Relaxed structures from a DFT study of Cu on In's site in In2O3 (Ia-3)

They can include metastable forms and reference structures, such as a clean host or a free molecule. Learned potentials proposed many of the starting structures, and made any amorphous part.

A periodic cell (CuIn63O96, charge +1, net moment 3 μB), relaxed in HSE06:
160
Lattice="0 -10.157 -10.157 0 -10.157 10.157 -10.157 0 10.157" pbc="T T T"
In -2.183 -10.175 -7.65
O -0.978 -11.584 -6.448
O -1.407 -8.817 -6.09
In -2.548 -12.355 -5.082
In -0.004 -10.168 -5.09
In -0.001 -5.084 -5.077
O -1.422 -13.891 -4.11
O -3.655 -8.815 -4.119
O -4.105 -11.575 -3.738
O -1.345 -11.128 -3.675
O -0.969 -6.508 -3.742
In -0.002 -12.699 -2.886
In -2.191 -15.244 -2.541
In -2.88 -10.153 -2.548
In -2.198 -5.083 -2.547
In -0.022 -17.796 -2.157
In -5.057 -12.711 -2.216
O -3.727 -14.27 -1.419
O -6.43 -11.137 -1.438
O -1.34 -9.188 -1.427
O -4.103 -8.739 -1.351
O -0.969 -13.824 -1.345
O -0.96 -3.654 -1.343
O -1.429 -16.601 -0.964
O -3.67 -11.505 -0.971
O -1.416 -6.42 -0.978
In -7.587 -12.386 -0.084
In -0.004 -15.234 0.002
In -2.537 -13.039 0.002
In -5.076 -10.154 -0.019
In -2.533 -7.963 -0.006
In -0.002 -5.072 -0.012
In -2.537 -2.865 -0.017
O -1.352 -1.3 0.897
O -3.651 -16.585 0.978
O -1.42 -11.497 0.973
O -6.48 -8.812 0.959
O -3.652 -6.421 0.963
O -0.914 -18.967 1.285
O -4.126 -13.8 1.338
O -6.162 -11.585 1.334
O -0.963 -8.726 1.343
O -4.104 -3.652 1.34
O -1.351 -14.261 1.421
O -8.979 -10.865 1.396
O -3.738 -9.198 1.414
O -6.428 -6.055 1.422
O -1.357 -4.1 1.403
In 0 -12.695 2.2
In -5.061 -7.603 2.185
In -0.063 -2.561 2.185
In -2.885 -15.233 2.542
In -2.188 -10.155 2.541
In -2.89 -5.077 2.538
In -7.19 -10.112 2.554
In -5.087 -12.702 2.884
In -10.153 -7.634 2.856
In -5.085 -2.539 2.885
O -1.339 -16.216 3.647
O -3.74 -11.131 3.647
O -8.814 -9.25 3.591
O -3.733 -0.972 3.65
O -4.111 -16.653 3.735
O -6.427 -14.257 3.663
O -9.196 -13.807 3.72
O -0.964 -11.575 3.747
O -6.031 -8.717 3.745
O -4.101 -6.501 3.733
O -1.343 -6.041 3.656
O -6.426 -4.107 3.663
O -3.66 -13.892 4.106
O -6.488 -11.492 4.103
O -1.417 -8.812 4.11
O -8.739 -6.456 4.102
O -3.659 -3.736 4.104
In -2.537 -17.437 5.065
In -5.078 -15.235 5.085
In -7.619 -13.04 5.081
In -2.535 -12.359 5.079
In -5.056 -10.162 5.096
In 0 -10.154 5.098
In -7.607 -7.963 5.083
In -2.534 -7.275 5.081
In -5.076 -5.082 5.072
In -0.001 -5.084 5.085
In -7.623 -2.88 5.099
O -8.739 -11.502 6.039
O -6.492 -6.43 6.046
O -6.5 -16.576 6.051
O -1.415 -13.89 6.058
O -3.637 -8.824 6.065
O -6.054 -13.814 6.423
O -4.094 -11.587 6.429
O -9.181 -8.74 6.392
O -0.97 -6.511 6.434
O -6.045 -3.665 6.418
O -6.435 -19.341 6.522
O -3.733 -16.212 6.496
O -8.815 -14.268 6.499
O -1.338 -11.128 6.514
O -6.415 -9.191 6.497
O -3.734 -6.052 6.496
O -8.816 -4.104 6.514
In -5.079 -17.773 7.272
In -0.008 -12.68 7.309
In -5.062 -7.625 7.276
In -7.279 -15.244 7.622
In -7.961 -10.161 7.613
In -2.867 -10.179 7.645
In -7.267 -5.098 7.601
In -5.086 -12.701 7.963
In -10.154 -7.619 7.953
O -8.816 -16.232 8.744
O -3.729 -14.263 8.734
O -6.425 -11.125 8.739
O -8.809 -6.04 8.742
O -6.061 -16.669 8.821
O -9.188 -11.575 8.807
O -1.299 -9.272 8.825
O -4.077 -8.743 8.815
O -6.041 -6.512 8.811
O -9.239 -1.337 8.97
O -6.504 -13.895 9.187
O -3.674 -11.504 9.196
O -8.736 -8.804 9.174
O -6.488 -3.758 9.163
O -8.839 -19.008 9.282
Cu -0.064 -10.099 10.149
In -7.64 -17.441 10.173
In -5.082 -15.235 10.154
In -7.62 -12.351 10.16
In -10.155 -10.155 10.155
In -5.085 -10.153 10.162
In -2.528 -7.986 10.172
In -7.616 -7.267 10.156
In -5.063 -5.095 10.152
O -8.741 -13.89 11.133
O -6.499 -8.804 11.133
O -8.749 -3.621 11.138
O -9.196 -16.648 11.507
O -6.055 -11.571 11.508
O -9.188 -6.45 11.504
O -8.815 -11.122 11.579
O -3.725 -9.184 11.583
O -6.428 -6.034 11.574
In -5.082 -7.614 12.359
In -7.961 -15.234 12.702
In -7.279 -10.155 12.704
In -7.962 -5.065 12.705
In -10.156 -7.61 13.044
O -8.816 -9.188 13.838
O -9.186 -13.819 13.904
O -6.054 -8.736 13.898
O -6.515 -11.5 14.281
O -8.736 -6.423 14.267
In -5.086 -10.155 15.238
In -7.62 -7.962 15.25
O -8.74 -11.504 16.295
O -9.192 -8.734 16.615
In -7.994 -10.12 17.832

A periodic cell (CuIn63O96, charge -1, net moment 1 μB), relaxed in HSE06:
160
Lattice="0 -10.157 -10.157 0 -10.157 10.157 -10.157 0 10.157" pbc="T T T"
In -2.205 -10.15 -7.621
In -0.006 -7.617 -7.271
O -0.972 -11.57 -6.423
O -1.419 -8.813 -6.046
In -2.539 -12.348 -5.078
O -1.414 -13.881 -4.105
O -3.659 -8.813 -4.111
O -4.107 -11.571 -3.734
O -1.342 -11.123 -3.657
O -0.952 -6.509 -3.721
In -2.196 -15.228 -2.54
In -2.873 -10.15 -2.536
In -2.18 -5.092 -2.531
In -0.003 -17.774 -2.19
In -5.079 -12.698 -2.195
O -3.721 -14.246 -1.423
O -6.421 -11.109 -1.422
O -1.325 -9.183 -1.417
O -0.959 -13.813 -1.342
O -4.098 -8.728 -1.346
O -0.957 -3.671 -1.337
O -1.424 -16.579 -0.966
O -3.656 -11.491 -0.97
O -1.413 -6.423 -0.969
In -0.003 -20.308 0.004
In -0.004 -15.236 0
In -2.546 -13.044 0
In -7.618 -12.342 0
In -5.075 -10.151 -0.004
In -2.524 -7.962 0.001
In -5.075 -5.079 0
In -2.532 -2.887 -0.001
O -3.665 -16.58 0.969
O -1.417 -11.508 0.969
O -6.497 -8.807 0.966
O -3.654 -6.422 0.965
O -1.422 -1.334 0.97
O -0.981 -18.886 1.346
O -4.122 -13.828 1.337
O -6.045 -11.568 1.344
O -4.119 -3.657 1.342
O -1.349 -14.272 1.424
O -8.814 -11.109 1.422
O -3.736 -9.186 1.419
O -0.981 -8.751 1.354
O -6.426 -6.047 1.419
O -1.358 -4.089 1.423
In -0.004 -12.702 2.196
In -5.076 -7.617 2.19
In -2.899 -15.249 2.531
In -7.27 -10.157 2.538
In -2.195 -10.163 2.536
In -2.883 -5.071 2.54
In -5.086 -12.71 2.876
In -0.011 -7.609 2.898
In -5.087 -2.532 2.88
O -6.431 -14.29 3.634
O -4.127 -16.666 3.72
O -1.353 -16.205 3.664
O -9.187 -13.818 3.735
O -0.974 -11.584 3.737
O -3.735 -11.135 3.654
O -8.811 -9.186 3.661
O -6.045 -8.748 3.725
O -4.117 -6.495 3.721
O -1.366 -6.036 3.69
O -6.428 -4.104 3.651
O -3.736 -0.966 3.657
O -3.661 -13.897 4.105
O -6.498 -11.514 4.104
O -1.425 -8.814 4.113
O -8.744 -6.428 4.1
O -3.664 -3.724 4.105
In -2.539 -17.427 5.078
In -10.152 -15.233 5.082
In -5.085 -15.246 5.065
In -7.624 -13.051 5.066
In -2.539 -12.361 5.078
In -10.151 -10.154 5.086
In -5.077 -10.164 5.077
In -0.002 -10.164 5.08
In -7.614 -7.968 5.076
In -2.539 -7.266 5.078
In -10.151 -5.089 5.092
In -5.084 -5.076 5.075
In -7.611 -2.894 5.091
O -3.654 -8.815 6.044
O -6.501 -6.428 6.005
O -6.491 -16.585 6.057
O -1.417 -13.897 6.052
O -8.73 -11.498 6.052
O -6.045 -13.819 6.413
O -4.105 -11.584 6.419
O -9.177 -8.733 6.432
O -0.962 -6.495 6.436
O -6.049 -3.661 6.422
O -6.424 -19.343 6.497
O -3.726 -16.205 6.493
O -8.808 -14.261 6.506
O -1.343 -11.136 6.503
O -6.413 -9.194 6.492
O -3.712 -6.036 6.467
O -8.805 -4.133 6.522
In -5.073 -17.774 7.27
In -10.148 -12.689 7.277
In -5.067 -7.609 7.259
In -7.269 -15.236 7.615
In -2.883 -10.163 7.621
In -7.954 -10.133 7.638
In -7.261 -5.122 7.659
In -5.075 -12.701 7.961
In -10.096 -7.6 8.008
O -8.81 -16.204 8.738
O -3.729 -14.271 8.733
O -6.419 -11.14 8.728
O -1.343 -9.186 8.738
O -5.931 -6.427 8.718
O -6.045 -16.657 8.813
O -9.181 -11.571 8.818
O -4.098 -8.751 8.803
O -8.742 -6.108 8.829
O -9.19 -1.411 8.812
O -8.738 -18.964 9.191
O -6.499 -13.895 9.185
O -3.661 -11.508 9.188
O -8.693 -8.801 9.224
O -6.497 -3.701 9.186
In -5.103 -10.135 10.145
In -5.115 -5.104 10.139
In -7.618 -17.426 10.157
In -7.618 -12.352 10.157
In -10.132 -10.135 10.169
In -2.555 -7.962 10.156
Cu -7.618 -7.412 10.158
In -10.121 -5.104 10.175
O -8.737 -13.895 11.129
O -6.542 -8.802 11.091
O -8.738 -3.702 11.128
O -9.19 -16.658 11.5
O -6.054 -11.572 11.495
O -6.494 -6.11 11.483
O -8.816 -11.14 11.586
O -3.753 -9.183 11.574
O -9.304 -6.428 11.595
In -5.139 -7.601 12.306
In -10.156 -2.541 12.352
In -7.966 -15.236 12.699
In -7.281 -10.133 12.676
In -7.974 -5.122 12.655
O -8.822 -9.194 13.822
O -9.19 -13.819 13.901
O -6.058 -8.732 13.882
O -6.506 -11.498 14.262
O -8.734 -6.428 14.309
In -5.084 -10.154 15.228
In -7.621 -7.968 15.237
O -8.738 -11.514 16.21
O -9.19 -8.748 16.589
In -10.15 -12.71 17.438
In -7.966 -10.157 17.776

A periodic cell (CuIn63O96, net moment 2 μB), relaxed in HSE06:
160
Lattice="0 -10.157 -10.157 0 -10.157 10.157 -10.157 0 10.157" pbc="T T T"
In -2.154 -10.179 -7.656
O -0.964 -11.581 -6.446
O -1.417 -8.814 -6.08
In -2.539 -12.35 -5.088
In -0.002 -10.157 -5.083
In -0.001 -5.078 -5.078
O -1.422 -13.891 -4.11
O -3.657 -8.814 -4.113
O -4.111 -11.577 -3.735
O -1.348 -11.127 -3.67
O -0.971 -6.502 -3.738
In -0.003 -12.699 -2.886
In -2.194 -15.245 -2.538
In -2.887 -10.158 -2.542
In -2.196 -5.08 -2.543
In -0.024 -17.813 -2.153
In -5.089 -12.695 -2.193
In 0 -7.617 -2.193
O -3.736 -14.267 -1.42
O -6.447 -11.119 -1.424
O -1.346 -9.189 -1.422
O -0.965 -3.666 -1.35
O -0.971 -13.826 -1.346
O -4.109 -8.74 -1.346
O -1.426 -16.602 -0.963
O -3.671 -11.503 -0.97
O -1.419 -6.423 -0.969
In -0.002 -15.239 0
In -2.543 -13.043 -0.001
In -7.657 -12.31 -0.023
In -5.084 -10.157 -0.001
In -0.001 -10.156 0
In -2.54 -7.963 -0.001
In -5.079 -5.078 0
In 0 -5.073 0.001
In -2.518 -2.864 -0.013
Cu -0.001 0.001 0
O -1.335 -1.294 0.882
O -3.647 -16.592 0.971
O -1.423 -11.501 0.967
O -6.491 -8.806 0.964
O -3.655 -6.418 0.971
O -0.882 -18.979 1.296
O -4.114 -13.813 1.343
O -6.081 -11.573 1.342
O -8.862 -11.038 1.334
O -0.968 -8.734 1.346
O -4.1 -3.647 1.339
O -1.347 -14.264 1.417
O -3.734 -9.187 1.418
O -6.428 -6.05 1.421
O -1.343 -4.076 1.417
In -0.002 -12.696 2.194
In -5.077 -7.613 2.196
In -2.885 -15.238 2.537
In -2.194 -10.155 2.54
In -7.294 -10.143 2.517
In -2.88 -5.067 2.536
In -5.09 -12.691 2.879
In -10.145 -7.639 2.865
In 0.001 -7.614 2.887
In -5.076 -2.536 2.884
O -1.339 -16.214 3.648
O -3.722 -0.969 3.646
O -4.108 -16.655 3.736
O -6.423 -14.263 3.659
O -9.187 -13.802 3.722
O -0.97 -11.574 3.734
O -3.739 -11.127 3.655
O -8.807 -9.192 3.667
O -6.051 -8.735 3.73
O -4.104 -6.496 3.734
O -1.344 -6.043 3.657
O -6.424 -4.102 3.661
O -3.661 -13.89 4.104
O -6.51 -11.494 4.099
O -1.417 -8.81 4.108
O -8.737 -6.427 4.107
O -3.659 -3.734 4.108
In -2.536 -17.434 5.068
In -5.078 -15.234 5.08
In -7.621 -13.04 5.076
In -2.545 -12.351 5.076
In -5.079 -10.156 5.079
In 0 -10.155 5.084
In -7.614 -7.961 5.081
In -2.538 -7.273 5.082
In -5.08 -5.079 5.078
In -0.001 -5.078 5.079
In -7.622 -2.878 5.09
In -5.079 0.001 5.079
O -6.5 -16.578 6.05
O -8.741 -11.503 6.05
O -1.421 -13.886 6.051
O -3.648 -8.818 6.058
O -6.498 -6.422 6.054
O -6.055 -13.816 6.424
O -4.108 -11.577 6.428
O -9.189 -8.738 6.424
O -0.971 -6.51 6.436
O -6.05 -3.658 6.422
O -6.437 -19.343 6.512
O -3.735 -16.21 6.497
O -8.815 -14.269 6.501
O -1.351 -11.12 6.49
O -6.42 -9.186 6.503
O -3.736 -6.049 6.499
O -8.819 -4.099 6.51
In -5.082 -17.776 7.274
In -0.014 -12.673 7.293
In -5.069 -7.621 7.278
In -7.279 -15.245 7.622
In -7.964 -10.157 7.618
In -2.865 -10.169 7.641
In -7.274 -5.075 7.62
In -5.082 -12.7 7.962
O -8.816 -16.236 8.741
O -3.73 -14.263 8.737
O -6.425 -11.125 8.739
O -8.811 -6.048 8.741
O -6.059 -16.666 8.819
O -9.191 -11.579 8.812
O -1.296 -9.275 8.824
O -4.078 -8.74 8.815
O -6.045 -6.5 8.815
O -9.276 -1.333 8.862
O -6.503 -13.894 9.187
O -3.668 -11.507 9.193
O -8.735 -8.811 9.191
O -6.512 -3.72 9.187
O -8.824 -19.018 9.276
In -7.641 -17.449 10.17
In -7.618 -12.35 10.158
In -5.075 -10.155 10.159
In -2.501 -8.003 10.18
In -7.615 -7.27 10.159
In -5.079 -5.078 10.157
O -8.74 -13.89 11.127
O -6.488 -8.809 11.128
O -8.733 -3.71 11.12
O -9.194 -16.646 11.508
O -6.05 -11.573 11.504
O -9.188 -6.486 11.504
O -8.813 -11.123 11.58
O -3.712 -9.193 11.582
O -6.423 -6.046 11.578
In -10.135 -2.5 12.311
In -5.069 -7.618 12.351
In -7.962 -15.232 12.701
In -7.271 -10.154 12.7
In -7.964 -5.068 12.696
O -8.811 -9.186 13.827
O -9.187 -13.811 13.895
O -6.047 -8.735 13.892
O -6.502 -11.499 14.27
O -8.737 -6.421 14.268
In -7.619 -7.963 15.246
O -8.741 -11.498 16.237
O -9.195 -8.732 16.603
In -8.004 -10.133 17.814

A periodic cell (CuIn63O96, charge -1, net moment 1 μB), relaxed in HSE06:
160
Lattice="0 -10.157 -10.157 0 -10.157 10.157 -10.157 0 10.157" pbc="T T T"
In -2.168 -10.188 -7.641
In 0 -7.65 -7.305
O -0.954 -11.586 -6.38
O -1.422 -8.815 -6.055
In -2.536 -12.352 -5.074
In -0.006 -10.155 -5.071
In 0.001 -5.079 -5.079
O -1.422 -13.897 -4.101
O -3.655 -8.811 -4.107
O -4.111 -11.581 -3.727
O -0.969 -6.5 -3.739
O -1.346 -11.128 -3.638
In -0.001 -12.697 -2.883
In -2.185 -15.251 -2.528
In -2.894 -10.161 -2.534
In -2.192 -5.073 -2.545
In -5.093 -12.695 -2.185
In -0.004 -7.619 -2.194
O -3.736 -14.268 -1.421
O -6.43 -11.127 -1.43
O -1.348 -9.191 -1.419
O -0.976 -13.809 -1.341
O -4.118 -8.74 -1.346
O -0.968 -3.667 -1.347
O -1.409 -16.587 -0.959
O -3.667 -11.502 -0.961
O -1.426 -6.432 -0.98
In -2.542 -13.041 -0.001
In -7.685 -12.306 -0.024
In -5.099 -10.16 0
In 0.001 -10.157 -0.001
In -2.547 -7.968 -0.003
In -5.078 -5.079 -0.001
In -0.004 -5.086 -0.002
In -2.544 -2.894 0.013
Cu 0.001 0 0
O -3.639 -16.589 0.963
O -1.418 -11.5 0.966
O -6.493 -8.809 0.98
O -3.665 -6.437 0.971
O -1.516 -1.429 1.057
O -0.915 -18.976 1.322
O -4.11 -13.813 1.343
O -6.082 -11.581 1.338
O -0.971 -8.734 1.34
O -1.343 -14.258 1.421
O -8.879 -11.08 1.366
O -3.735 -9.198 1.415
O -6.425 -6.049 1.418
O -1.344 -4.17 1.416
O -4.124 -3.68 1.354
In -5.083 -7.627 2.198
In -0.022 -2.51 2.162
In -2.882 -15.24 2.533
In -7.319 -10.16 2.509
In -2.195 -10.158 2.536
In -2.885 -5.092 2.542
In -5.092 -12.689 2.874
In -5.071 -2.54 2.89
O -1.34 -16.212 3.647
O -4.109 -16.654 3.732
O -6.426 -14.262 3.652
O -9.197 -13.808 3.716
O -0.97 -11.579 3.727
O -3.738 -11.129 3.652
O -8.811 -9.188 3.674
O -6.054 -8.743 3.735
O -4.107 -6.508 3.739
O -1.345 -6.059 3.672
O -6.424 -4.111 3.664
O -3.733 -0.972 3.669
O -3.661 -13.889 4.101
O -6.51 -11.495 4.099
O -1.422 -8.818 4.099
O -8.74 -6.429 4.106
O -3.655 -3.741 4.114
In -2.535 -17.432 5.069
In -5.08 -15.231 5.074
In -7.628 -13.035 5.064
In -2.541 -12.351 5.078
In -5.078 -10.157 5.078
In -7.615 -7.963 5.077
In -2.528 -7.28 5.092
In -5.076 -5.083 5.082
In 0.001 -5.079 5.078
In -7.621 -2.882 5.087
In -5.078 0 5.078
O -6.501 -16.573 6.041
O -1.416 -13.886 6.049
O -8.734 -11.497 6.057
O -3.646 -8.819 6.057
O -6.495 -6.426 6.055
O -6.049 -13.806 6.417
O -4.101 -11.572 6.42
O -9.185 -8.736 6.429
O -0.959 -6.506 6.44
O -6.047 -3.661 6.424
O -6.423 -19.342 6.487
O -3.732 -16.204 6.491
O -8.811 -14.255 6.484
O -1.345 -11.126 6.482
O -6.418 -9.185 6.504
O -3.73 -6.052 6.504
O -8.816 -4.103 6.509
In -5.085 -17.774 7.266
In 0.001 -12.665 7.304
In -5.064 -7.625 7.281
In -7.271 -15.223 7.614
In -7.961 -10.156 7.62
In -2.836 -10.155 7.647
In -7.274 -5.075 7.623
In -10.134 -17.804 7.994
In -5.073 -12.688 7.958
O -8.812 -16.145 8.739
O -3.731 -14.265 8.737
O -6.421 -11.117 8.74
O -8.813 -6.056 8.735
O -6.032 -16.635 8.801
O -9.185 -11.58 8.816
O -1.277 -9.235 8.79
O -4.074 -8.734 8.818
O -6.046 -6.502 8.813
O -9.241 -1.338 8.834
O -8.641 -18.885 9.099
O -6.491 -13.877 9.184
O -3.663 -11.506 9.176
O -8.738 -8.814 9.189
O -6.517 -3.726 9.192
In -7.612 -17.421 10.143
In -10.152 -15.229 10.157
In -7.609 -12.346 10.159
In -5.057 -10.155 10.156
In -2.471 -8.008 10.18
In -7.614 -7.274 10.157
In -5.078 -5.079 10.156
O -8.73 -13.882 11.136
O -6.489 -8.813 11.117
O -8.747 -3.727 11.115
O -9.188 -16.648 11.502
O -6.038 -11.575 11.502
O -9.18 -6.506 11.497
O -8.808 -11.124 11.575
O -3.726 -9.187 11.586
O -6.419 -6.046 11.576
In -5.063 -7.619 12.34
In -10.152 -12.695 12.35
In -7.964 -15.241 12.7
In -7.262 -10.154 12.69
In -7.971 -5.064 12.683
In -10.155 -7.617 13.039
O -8.81 -9.186 13.794
O -9.186 -13.815 13.894
O -6.044 -8.734 13.883
O -6.501 -11.503 14.262
O -8.734 -6.417 14.256
In -10.15 -10.159 15.227
In -7.62 -7.963 15.23
O -8.734 -11.5 16.211
O -9.202 -8.729 16.536
In -7.988 -10.126 17.797

A periodic cell (CuIn63O96, net moment 2 μB), relaxed in HSE06:
160
Lattice="0 -10.157 -10.157 0 -10.157 10.157 -10.157 0 10.157" pbc="T T T"
In -2.206 -10.153 -7.621
In -0.002 -7.62 -7.271
O -0.972 -11.574 -6.421
O -1.418 -8.814 -6.046
In -2.539 -12.351 -5.079
O -1.418 -13.889 -4.107
O -3.659 -8.814 -4.113
O -4.106 -11.574 -3.737
O -1.342 -11.125 -3.656
O -0.95 -6.505 -3.713
In -2.192 -15.235 -2.543
In -2.872 -10.153 -2.538
In -2.184 -5.087 -2.533
In -0.001 -17.776 -2.193
In -5.076 -12.696 -2.201
O -3.737 -14.273 -1.426
O -6.421 -11.128 -1.423
O -1.319 -9.181 -1.414
O -0.965 -13.808 -1.345
O -4.097 -8.736 -1.348
O -0.956 -3.673 -1.334
O -1.421 -16.578 -0.97
O -3.655 -11.502 -0.974
O -1.4 -6.422 -0.958
In 0 -15.233 -0.001
In -2.54 -13.041 0.002
In -7.617 -12.357 -0.001
In -5.076 -10.158 -0.003
In -2.534 -7.962 0.001
In -2.537 -2.884 -0.004
In -0.002 -0.001 0.002
O -3.678 -16.58 0.957
O -1.412 -11.499 0.968
O -6.498 -8.813 0.966
O -3.657 -6.421 0.968
O -1.423 -1.346 0.972
O -0.981 -18.893 1.347
O -4.121 -13.831 1.333
O -6.049 -11.58 1.338
O -4.112 -3.651 1.343
O -1.349 -14.27 1.421
O -8.814 -11.128 1.421
O -3.735 -9.188 1.417
O -0.981 -8.736 1.352
O -6.424 -6.049 1.418
O -1.34 -4.116 1.425
In -0.001 -12.696 2.195
In -5.077 -7.619 2.192
In -0.002 -2.539 2.2
In -2.894 -15.244 2.532
In -7.272 -10.16 2.537
In -2.196 -10.164 2.538
In -2.886 -5.078 2.542
In -5.081 -12.707 2.874
In -5.086 -2.527 2.878
O -6.423 -14.293 3.631
O -4.128 -16.662 3.711
O -1.352 -16.209 3.665
O -9.184 -13.824 3.731
O -0.972 -11.585 3.738
O -3.735 -11.137 3.651
O -8.811 -9.189 3.662
O -6.047 -8.742 3.729
O -4.108 -6.5 3.734
O -1.339 -6.057 3.651
O -6.422 -4.107 3.655
O -3.736 -0.968 3.655
O -3.66 -13.897 4.103
O -6.498 -11.516 4.1
O -1.419 -8.82 4.109
O -8.736 -6.427 4.108
O -3.66 -3.732 4.106
In -2.539 -17.431 5.078
In -5.08 -15.244 5.069
In -7.622 -13.047 5.072
In -2.539 -12.361 5.078
In -10.152 -10.156 5.086
In -5.075 -10.166 5.072
In -0.003 -10.166 5.084
In -7.614 -7.966 5.077
In -2.539 -7.281 5.078
In -10.154 -5.087 5.086
In -5.077 -5.079 5.081
In -0.001 -5.079 5.075
In -7.613 -2.89 5.083
O -6.499 -16.584 6.047
O -3.658 -8.821 6.046
O -1.417 -13.897 6.053
O -8.73 -11.498 6.056
O -6.499 -6.426 6.055
O -6.048 -13.82 6.414
O -4.106 -11.585 6.417
O -9.178 -8.732 6.441
O -0.97 -6.5 6.421
O -6.05 -3.667 6.425
O -6.423 -19.346 6.493
O -3.726 -16.209 6.49
O -8.813 -14.265 6.5
O -1.342 -11.137 6.504
O -6.418 -9.195 6.486
O -3.739 -6.057 6.505
O -8.811 -4.136 6.524
In -5.076 -17.777 7.269
In -10.149 -12.684 7.277
In -5.091 -7.631 7.278
In -7.271 -15.235 7.615
In -2.882 -10.164 7.617
In -7.954 -10.121 7.639
In -7.268 -5.104 7.64
In -5.076 -12.696 7.96
In -10.113 -7.605 8.004
O -8.811 -16.205 8.737
O -3.729 -14.269 8.735
O -6.423 -11.123 8.73
O -1.342 -9.188 8.738
O -6.045 -16.655 8.809
O -9.183 -11.535 8.817
O -4.097 -8.736 8.803
O -6.101 -6.574 8.841
O -8.733 -6.079 8.85
O -9.185 -1.423 8.817
O -8.737 -18.97 9.189
O -6.499 -13.884 9.185
O -3.666 -11.498 9.187
O -8.672 -8.725 9.237
O -6.495 -3.735 9.176
In -5.109 -10.117 10.136
In -5.098 -5.099 10.129
In -7.617 -17.429 10.156
In -5.078 -15.233 10.156
In -7.617 -12.34 10.156
In -10.126 -10.117 10.177
In -2.544 -7.962 10.155
Cu -7.617 -7.242 10.156
In -10.137 -5.1 10.183
O -8.736 -13.885 11.127
O -6.563 -8.725 11.075
O -8.74 -3.735 11.137
O -9.189 -16.655 11.503
O -6.052 -11.535 11.495
O -9.134 -6.575 11.471
O -6.502 -6.079 11.462
O -8.812 -11.123 11.582
O -3.759 -9.181 11.57
In -5.121 -7.605 12.309
In -7.963 -15.235 12.697
In -7.281 -10.121 12.674
In -7.966 -5.104 12.672
In -10.144 -7.631 13.035
O -8.817 -9.195 13.826
O -9.187 -13.82 13.899
O -6.057 -8.732 13.871
O -6.505 -11.498 14.257
O -8.736 -6.425 14.258
In -5.083 -10.156 15.226
In -7.62 -7.966 15.235
O -8.736 -11.516 16.212
O -9.187 -8.743 16.584
In -10.154 -12.707 17.438
In -7.963 -10.16 17.776
